Relaxed crystal structures

CsZr2(AsO4)3 (P213), relaxed in r2SCAN:
{"group": "P2_13", "cell": {"a": 10.65}, "sites": [["Cs", "4a", 0.9261, 0.9261, 0.9261], ["Zr", "4a", 0.1394, 0.1394, 0.1394], ["Zr", "4a", 0.4135, 0.4135, 0.4135], ["As", "12b", 0.4538, 0.2277, 0.1253], ["O", "12b", 0.3022, 0.2351, 0.0842], ["O", "12b", 0.5408, 0.3001, 0.0164], ["O", "12b", 0.5003, 0.0782, 0.1453], ["O", "12b", 0.4754, 0.3059, 0.2614]]}

Zr2TiO6 (P321), relaxed in r2SCAN:
{"group": "P321", "cell": {"a": 8.748, "c": 4.801}, "sites": [["Zr", "3e", 0.372, 0, 0], ["Zr", "3f", 0.7076, 0, 0.5], ["Ti", "1a", 0, 0, 0], ["Ti", "2d", "1/3", "2/3", 0.4961], ["O", "6g", 0.1238, 0.9097, 0.777], ["O", "6g", 0.4227, 0.5423, 0.7247], ["O", "6g", 0.2299, 0.7783, 0.2699]]}

Zr2GeO6 (P321), relaxed in r2SCAN:
{"group": "P321", "cell": {"a": 8.607, "c": 4.826}, "sites": [["Zr", "3e", 0.3778, 0, 0], ["Zr", "3f", 0.713, 0, 0.5], ["Ge", "1a", 0, 0, 0], ["Ge", "2d", "1/3", "2/3", 0.4954], ["O", "6g", 0.1214, 0.9125, 0.7834], ["O", "6g", 0.4222, 0.5475, 0.719], ["O", "6g", 0.2306, 0.7739, 0.2734]]}

GaZrTaO6 (P321), relaxed in r2SCAN:
{"group": "P321", "cell": {"a": 8.668, "c": 4.655}, "sites": [["Ta", "3e", 0.368, 0, 0], ["Zr", "3f", 0.7067, 0, 0.5], ["Ga", "1a", 0, 0, 0], ["Ga", "2d", "1/3", "2/3", 0.4902], ["O", "6g", 0.1278, 0.9066, 0.7789], ["O", "6g", 0.4372, 0.5512, 0.738], ["O", "6g", 0.2342, 0.7867, 0.2601]]}

AlZrTaO6 (P321), relaxed in r2SCAN:
{"group": "P321", "cell": {"a": 8.534, "c": 4.636}, "sites": [["Ta", "3e", 0.3693, 0, 0], ["Zr", "3f", 0.709, 0, 0.5], ["Al", "1a", 0, 0, 0], ["Al", "2d", "1/3", "2/3", 0.4927], ["O", "6g", 0.1252, 0.9103, 0.7831], ["O", "6g", 0.4346, 0.5546, 0.7338], ["O", "6g", 0.2375, 0.7841, 0.2654]]}

ZrSiO4 (Ia-3d), relaxed in PBEsol:
{"group": "Ia-3d", "cell": {"a": 11.544}, "sites": [["Zr", "24c", 0.125, 0, 0.25], ["Si", "24d", 0.375, 0, 0.25], ["O", "96h", 0.033, 0.0638, 0.6625]]}

CsZr2V3O12 (P213), relaxed in r2SCAN:
{"group": "P2_13", "cell": {"a": 10.802}, "sites": [["Cs", "4a", 0.9235, 0.9235, 0.9235], ["Zr", "4a", 0.1391, 0.1391, 0.1391], ["Zr", "4a", 0.4139, 0.4139, 0.4139], ["V", "12b", 0.4544, 0.2278, 0.1249], ["O", "12b", 0.3024, 0.2285, 0.0854], ["O", "12b", 0.537, 0.3027, 0.0136], ["O", "12b", 0.5052, 0.0785, 0.1444], ["O", "12b", 0.4705, 0.3076, 0.2609]]}

AlZrNbO6 (P321), relaxed in r2SCAN:
{"group": "P321", "cell": {"a": 8.532, "c": 4.644}, "sites": [["Nb", "3e", 0.3716, 0, 0], ["Zr", "3f", 0.7116, 0, 0.5], ["Al", "1a", 0, 0, 0], ["Al", "2d", "1/3", "2/3", 0.4891], ["O", "6g", 0.1252, 0.9111, 0.7826], ["O", "6g", 0.4352, 0.5555, 0.7332], ["O", "6g", 0.2363, 0.7829, 0.2651]]}

Zr3TiO8 (Ia-3), relaxed in r2SCAN:
{"group": "Ia-3", "cell": {"a": 10.169}, "sites": [["Ti", "8a", 0, 0, 0], ["Zr", "24d", 0.2588, 0, 0.25], ["O", "48e", 0.4177, 0.0977, 0.3533], ["O", "16c", 0.1691, 0.1691, 0.1691]]}

Zr3SnO8 (Ia-3), relaxed in PBEsol:
{"group": "Ia-3", "cell": {"a": 10.264}, "sites": [["Sn", "8a", 0, 0, 0], ["Zr", "24d", 0.2562, 0, 0.25], ["O", "48e", 0.4098, 0.1024, 0.3519], ["O", "16c", 0.1632, 0.1632, 0.1632]]}

HfZrGeO6 (P321), relaxed in r2SCAN:
{"group": "P321", "cell": {"a": 8.604, "c": 4.791}, "sites": [["Hf", "3e", 0.3748, 0, 0], ["Zr", "3f", 0.7109, 0, 0.5], ["Ge", "1a", 0, 0, 0], ["Ge", "2d", "1/3", "2/3", 0.4981], ["O", "6g", 0.1216, 0.912, 0.7836], ["O", "6g", 0.423, 0.5475, 0.7222], ["O", "6g", 0.2327, 0.7763, 0.274]]}

ZrTiGeO6 (P321), relaxed in PBEsol:
{"group": "P321", "cell": {"a": 8.435, "c": 4.676}, "sites": [["Zr", "3e", 0.3751, 0, 0], ["Ti", "3f", 0.7077, 0, 0.5], ["Ge", "1a", 0, 0, 0], ["Ge", "2d", "1/3", "2/3", 0.496], ["O", "6g", 0.111, 0.8968, 0.7731], ["O", "6g", 0.4202, 0.5414, 0.7181], ["O", "6g", 0.2193, 0.7714, 0.2743]]}

GaZrNbO6 (P321), relaxed in r2SCAN:
{"group": "P321", "cell": {"a": 8.666, "c": 4.664}, "sites": [["Nb", "3e", 0.3705, 0, 0], ["Zr", "3f", 0.7094, 0, 0.5], ["Ga", "1a", 0, 0, 0], ["Ga", "2d", "1/3", "2/3", 0.4861], ["O", "6g", 0.1277, 0.9073, 0.7783], ["O", "6g", 0.4376, 0.552, 0.7375], ["O", "6g", 0.2331, 0.7857, 0.2598]]}
